Relaxed structures: I-42m Zr3GeO8(101) on Immm CsS(011)

1 cell of Zr3GeO8(101) on 1 of CsS(011), with [010] along [100]; the film is strained by +2.5% and −0.6% in the plane and −0.7% along its normal. The learned potential PET-MAD placed the film on the substrate, for up to three pairs of terminations. DFT then relaxed up to 6 Å on each side of the interface, with the rest of the substrate held and the rest of the film rigid, and the same atoms of each slab alone.

The interface (8 Cs, 4 Ge, 32 O, 8 S and 12 Zr atoms), relaxed in r2SCAN+rVV10:
64
Lattice="5.1318 0 0 -2.5659 5.7597 0 0 0 51.84" pbc="T T F"
Cs -0.004 2.55 6.546
S 2.559 0.301 7.048
S 2.559 1.634 8.695
Cs 2.559 5.11 9.197
Cs 2.566 1.47 12.192
S 2.566 4.945 12.712
S 0 0.525 14.336
Cs 0 4.001 14.855
Cs 0 0.376 17.847
S 0 3.851 18.366
S 0 5.191 19.991
Cs 2.566 2.907 20.51
Cs -0.1 4.936 23.534
S 2.541 2.608 23.978
S 2.382 3.972 25.559
Cs -0.097 1.553 26.034
O 1.058 5.377 27.814
Zr 2.44 3.717 28.245
O 1.713 1.791 28.419
O -0.954 2.73 28.478
Ge 2.581 0.355 29.013
O -1.338 5.023 29.539
O 1.421 3.967 29.956
Zr -0.176 2.747 30.289
O 3.548 0.79 30.466
O 0.896 1.277 31.214
Zr 2.428 5.16 31.421
O 3.451 3.24 31.568
O 0.977 3.683 32.354
Zr 2.404 1.725 32.522
O 4.003 0.488 33.001
O -1.205 5.386 33.089
Ge -0.14 4.085 33.664
O -1.213 2.78 34.234
O 1.432 1.945 34.304
Zr -0.139 0.699 34.801
O 0.933 4.458 35.038
O -1.711 4.927 35.733
Zr 2.426 3.009 35.908
O 3.421 1.092 36.083
O 0.934 1.561 36.777
Zr -0.139 5.32 37.014
O 1.431 4.074 37.512
O -1.213 3.239 37.582
Ge -0.14 1.934 38.151
O 3.919 0.629 38.721
O -1.134 5.554 38.791
Zr 2.427 4.308 39.288
O 0.933 2.308 39.526
O 3.419 2.779 40.221
Zr 2.446 0.864 40.381
O 0.838 4.695 40.509
O -1.565 5.14 41.273
Zr -0.154 3.168 41.504
O 3.982 1.127 42.019
O 1.44 1.942 42.031
Ge 2.551 5.675 42.612
O 1.373 4.38 43.01
O -1.081 3.313 43.447
Zr 2.371 2.06 43.912
O 1.084 0.196 43.955
Zr 0.169 4.561 44.596
O 3.368 0.641 44.926
O 1.338 3.079 45.281

The slab of Immm CsS(011) alone (8 Cs and 8 S atoms), relaxed in r2SCAN+rVV10:
16
Lattice="5.1318 0 0 -2.5659 5.7597 0 0 0 33.6" pbc="T T F"
Cs -0.004 2.55 6.996
S 2.559 0.301 7.498
S 2.559 1.634 9.145
Cs 2.559 5.11 9.647
Cs 2.566 1.47 12.642
S 2.566 4.945 13.162
S 0 0.525 14.786
Cs 0 4.001 15.306
Cs 0 0.376 18.297
S 0 3.851 18.817
S 0 5.191 20.441
Cs 2.566 2.907 20.96
Cs 0.015 5.006 23.948
S 2.581 2.725 24.462
S 2.582 4.068 26.103
Cs 0.016 1.833 26.604

The strained slab of I-42m Zr3GeO8(101) alone (4 Ge, 32 O and 12 Zr atoms), relaxed in r2SCAN+rVV10:
48
Lattice="5.1318 0 0 -2.5659 5.7597 0 0 0 30.72" pbc="T T F"
O 0.937 5.279 6.617
O -1.09 2.73 7.22
Zr 2.297 3.756 7.156
O 1.573 1.807 7.284
Ge 2.481 0.358 7.782
O -1.445 5.027 8.33
O 1.349 3.918 8.841
Zr -0.264 2.627 8.991
O 3.52 0.756 9.212
O 0.858 1.257 10.047
Zr 2.402 5.138 10.28
O 3.465 3.215 10.354
Zr 2.363 1.742 11.348
O 1.043 3.681 11.26
O 3.977 0.501 11.82
O -1.223 5.366 11.916
Ge -0.153 4.074 12.502
O 1.418 1.935 13.142
O -1.226 2.769 13.072
Zr -0.152 0.689 13.64
O 0.92 4.448 13.877
O -1.724 4.916 14.571
Zr 2.413 2.999 14.746
O 3.408 1.082 14.921
O 0.92 1.551 15.616
Zr -0.152 5.309 15.852
O -1.226 3.229 16.42
O 1.418 4.063 16.35
Ge -0.153 1.924 16.99
O 3.906 0.619 17.56
O -1.148 5.544 17.63
Zr 2.413 4.298 18.127
O 0.92 2.297 18.364
O 3.405 2.768 19.06
Zr 2.433 0.854 19.219
O 0.825 4.684 19.348
O -1.578 5.129 20.111
Zr -0.167 3.158 20.342
O 3.969 1.117 20.857
O 1.426 1.932 20.869
Ge 2.538 5.665 21.45
O 1.359 4.369 21.849
O -1.094 3.302 22.285
O 1.07 0.186 22.793
Zr 2.357 2.05 22.75
Zr 0.156 4.55 23.435
O 3.354 0.631 23.764
O 1.325 3.069 24.119

The interface (8 Cs, 4 Ge, 32 O, 8 S and 12 Zr atoms), relaxed in r2SCAN+rVV10:
64
Lattice="5.1318 0 0 -2.5659 5.7597 0 0 0 51.84" pbc="T T F"
Cs -0.004 2.55 6.602
S 2.559 0.301 7.105
S 2.559 1.634 8.751
Cs 2.559 5.11 9.253
Cs 2.566 1.47 12.248
S 2.566 4.945 12.768
S 0 0.525 14.392
Cs 0 4.001 14.912
Cs 0 0.376 17.903
S 0 3.851 18.423
S 0 5.191 20.047
Cs 2.566 2.907 20.567
Cs 0.039 4.944 23.582
S 2.579 2.625 24.021
S 2.644 3.987 25.615
Cs 0.146 1.588 26.069
O -1.163 5.308 27.817
O 3.465 1.862 28.194
Zr 2.768 3.715 28.326
O 1.134 2.312 29.048
Zr 2.466 0.439 29.216
O 1.572 4.941 29.57
O -1.116 3.926 29.982
Ge 0.031 2.626 30.39
O 1.5 0.581 31.031
O 4.047 1.386 30.995
Zr 2.486 5.084 31.505
O 1.069 3.125 31.737
O 3.483 3.576 32.507
Zr 2.516 1.65 32.645
O 0.931 5.483 32.801
O 1.007 0.204 33.501
Zr -0.066 3.963 33.738
O 1.505 2.717 34.236
O 3.992 1.882 34.306
Ge -0.066 0.577 34.875
O 1.427 5.032 35.445
O -1.061 4.197 35.515
Zr 2.5 2.952 36.012
O 1.007 0.951 36.249
O 3.494 1.419 36.944
Zr -0.066 5.262 37.119
O 0.929 3.345 37.294
O -1.559 3.813 37.988
Zr -0.066 1.812 38.225
O 1.505 0.566 38.723
O 1.426 5.492 38.793
Ge 2.5 4.186 39.362
O 1.427 2.881 39.932
O 4.071 2.047 40.002
Zr 2.461 0.776 40.497
O -1.459 4.59 40.622
O 0.979 5.052 41.489
Zr -0.067 3.124 41.565
O 0.953 1.249 41.805
O 3.634 1.75 42.631
Zr 2.41 5.613 42.836
O -1.101 4.344 43.015
O 1.262 3.264 43.511
Ge 2.611 2.166 44.07
O 1.712 0.714 44.58
O 1.607 5.544 44.631
Zr -0.134 4.529 44.689
O 3.639 3.001 45.242

The strained slab of I-42m Zr3GeO8(101) alone (4 Ge, 32 O and 12 Zr atoms), relaxed in r2SCAN+rVV10:
48
Lattice="5.1318 0 0 -2.5659 5.7597 0 0 0 30.72" pbc="T T F"
O -1.147 5.188 6.622
O 3.442 1.87 6.974
Zr 2.806 3.709 7.286
O 1.147 2.3 7.934
Zr 2.446 0.454 7.982
O 1.551 4.944 8.446
O -1.141 3.875 8.888
Ge 0.052 2.588 9.276
O 1.507 0.562 9.861
O 4.051 1.372 9.868
Zr 2.482 5.09 10.381
O 1.068 3.119 10.617
O 3.474 3.569 11.383
Zr 2.515 1.639 11.507
O 0.926 5.479 11.673
O 1.003 0.195 12.366
Zr -0.07 3.954 12.603
O 1.5 2.708 13.101
O 3.988 1.873 13.171
Ge -0.071 0.568 13.74
O 1.422 5.023 14.31
O -1.065 4.188 14.38
Zr 2.496 2.942 14.877
O 1.002 0.942 15.115
O 3.49 1.41 15.809
Zr -0.07 5.253 15.984
O 0.924 3.336 16.159
O -1.563 3.804 16.853
Zr -0.07 1.803 17.09
O 1.5 0.557 17.588
O 1.422 5.482 17.658
Ge 2.495 4.177 18.227
O 1.422 2.872 18.797
O 4.067 2.038 18.867
Zr 2.456 0.767 19.362
O -1.464 4.581 19.487
Zr -0.071 3.115 20.43
O 0.975 5.043 20.354
O 0.948 1.24 20.671
O 3.629 1.741 21.496
Zr 2.405 5.603 21.701
O -1.106 4.335 21.88
O 1.257 3.255 22.376
Ge 2.607 2.157 22.935
O 1.707 0.705 23.445
O 1.603 5.535 23.496
Zr -0.138 4.519 23.554
O 3.635 2.992 24.107

The interface (8 Cs, 4 Ge, 32 O, 8 S and 12 Zr atoms), relaxed in r2SCAN+rVV10:
64
Lattice="5.1318 0 0 -2.5659 5.7597 0 0 0 51.84" pbc="T T F"
Cs -0.004 2.55 6.534
S 2.559 0.301 7.036
S 2.559 1.634 8.682
Cs 2.559 5.11 9.185
Cs 2.566 1.47 12.18
S 2.566 4.945 12.7
S 0 0.525 14.324
Cs 0 4.001 14.843
Cs 0 0.376 17.835
S 0 3.851 18.355
S 0 5.191 19.979
Cs 2.566 2.907 20.498
Cs -0.194 5.012 23.51
S 2.265 2.668 23.973
S 2.454 4.071 25.524
Cs -0.197 1.705 26.054
O -1.323 5.487 27.675
Zr 2.575 3.994 28.235
O 1.238 2.313 28.465
O 3.711 2.392 28.794
O 0.898 4.682 29.124
Zr 2.251 0.689 29.197
O -1.607 4.785 30.095
Zr 0.02 2.989 30.158
O 3.881 0.809 30.874
O 1.352 1.548 30.862
Ge 2.448 5.327 31.442
O 1.418 3.937 31.849
O -1 3.08 32.009
Zr 2.587 1.86 32.519
O -1.586 5.549 32.808
O 3.531 0.296 33.436
Zr -0.029 4.138 33.612
O 0.966 2.221 33.787
O 3.61 2.69 34.481
Zr -0.029 0.689 34.718
O -1.024 5.203 35.215
O 1.463 4.368 35.285
Ge 2.537 3.063 35.855
O 1.464 1.758 36.425
O 4.108 0.923 36.495
Zr -0.029 5.438 36.992
O -1.522 3.437 37.229
O 0.966 3.905 37.923
Zr -0.029 1.988 38.099
O 0.966 0.071 38.274
O 3.61 0.539 38.968
Zr 2.537 4.298 39.205
O -1.024 3.052 39.703
O 1.463 2.218 39.773
Ge 2.52 0.897 40.344
O -1.081 5.338 40.869
O 1.581 4.52 41.048
Zr 0.037 3.249 41.411
O 3.566 1.323 41.72
O 0.974 1.73 42.354
Zr 2.502 5.682 42.668
O -1.484 3.708 42.808
O 1.083 3.921 43.729
Zr 2.626 1.973 43.756
O 4.13 0.833 44.128
O 1.57 0.12 44.206
Ge -0.524 4.193 44.373
O 3.579 3.175 45.297

The strained slab of I-42m Zr3GeO8(101) alone (4 Ge, 32 O and 12 Zr atoms), relaxed in r2SCAN+rVV10:
48
Lattice="5.1318 0 0 -2.5659 5.7597 0 0 0 30.72" pbc="T T F"
O -1.388 5.383 6.532
O 1.215 2.31 7.293
Zr 2.557 4.01 7.265
O 3.671 2.381 7.749
Zr 2.195 0.696 8.013
O 0.839 4.667 8.083
O -1.664 4.809 9.005
Zr -0.01 2.947 9.065
O 1.372 1.565 9.723
O 3.886 0.834 9.79
Ge 2.414 5.342 10.38
O 1.42 3.934 10.79
O -1.013 3.103 10.914
Zr 2.575 1.871 11.412
O -1.579 5.576 11.707
O 3.526 0.306 12.344
Zr -0.035 4.148 12.52
O 0.96 2.231 12.695
O 3.605 2.7 13.389
Zr -0.034 0.699 13.626
O -1.03 5.213 14.123
O 1.458 4.378 14.194
Ge 2.531 3.073 14.763
O 1.458 1.768 15.333
O 4.103 0.933 15.403
Zr -0.034 5.447 15.9
O -1.528 3.447 16.137
O 0.96 3.915 16.831
Zr -0.035 1.998 17.007
O 0.96 0.081 17.182
O 3.605 0.549 17.876
Zr 2.532 4.308 18.113
O -1.03 3.062 18.611
O 1.458 2.228 18.681
Ge 2.514 0.907 19.252
O -1.087 5.347 19.777
O 1.575 4.53 19.957
Zr 0.031 3.259 20.319
O 3.56 1.333 20.628
O 0.968 1.74 21.262
Zr 2.496 5.692 21.576
O -1.489 3.717 21.716
O 1.077 3.931 22.637
Zr 2.62 1.983 22.664
O 4.124 0.843 23.036
O 1.565 0.13 23.115
Ge -0.53 4.203 23.281
O 3.573 3.185 24.205
